Relaxed structures: Fm-3m Xe(110) on F-43m ScNiSb(110)

1 cell of Xe(110) on 1 of ScNiSb(110), with [1-10] along [1-10]; the film is strained by −0.9% and −0.9% in the plane and +1.0% along its normal. The learned potential PET-MAD placed the film on the substrate, for up to three pairs of terminations. DFT then relaxed up to 6 Å on each side of the interface, with the rest of the substrate held and the rest of the film rigid, and the same atoms of each slab alone.

The interface (Ni11Sb11Sc11Xe9), relaxed in r2SCAN+rVV10:
42
Lattice="4.2891 0 0 0 6.0657 0 0 0 56" pbc="T T F"
Sb 0 3.015 7.113
Sc 0.001 6.031 7.316
Ni 2.144 4.454 7.415
Sb 2.144 0.01 9.395
Ni 0 1.508 9.41
Sc 2.147 3.027 9.366
Sc 0.002 0.001 11.53
Sb 4.288 3.034 11.528
Ni 2.144 4.547 11.53
Sb 2.145 0 13.656
Ni 0 1.516 13.656
Sc 2.145 3.033 13.656
Sc 0 0 15.801
Sb 0 3.033 15.801
Ni 2.145 4.549 15.801
Sb 2.145 0 17.945
Ni 0 1.516 17.945
Sc 2.145 3.033 17.945
Sc 0 0 20.09
Sb 0 3.033 20.09
Ni 2.145 4.549 20.09
Sb 2.145 0 22.235
Ni 0 1.516 22.235
Sc 2.145 3.033 22.235
Sb 0 3.027 24.381
Ni 2.145 4.553 24.373
Sc 0 6.054 24.368
Sb 2.145 0.019 26.5
Ni 0 1.473 26.508
Sc 2.145 3.042 26.552
Ni 2.144 4.494 28.491
Sc 0 6.02 28.556
Sb 0 2.964 28.784
Xe 2.152 5.937 31.291
Xe 0.012 2.9 33.288
Xe 2.159 5.966 35.528
Xe 0.021 2.946 37.721
Xe 2.166 5.979 39.906
Xe 0.021 2.946 42.092
Xe 2.164 5.982 44.321
Xe 0.006 2.948 46.534
Xe 2.147 5.978 48.823

The strained slab of Fm-3m Xe(110) alone (Xe9), relaxed in r2SCAN+rVV10:
9
Lattice="4.2891 0 0 0 6.0657 0 0 0 32" pbc="T T F"
Xe 2.156 5.981 7.085
Xe 0.01 2.953 9.367
Xe 2.159 5.986 11.579
Xe 0.023 2.954 13.812
Xe 2.167 5.987 15.998
Xe 0.023 2.954 18.184
Xe 2.165 5.99 20.412
Xe 0.008 2.957 22.625
Xe 2.148 5.986 24.915
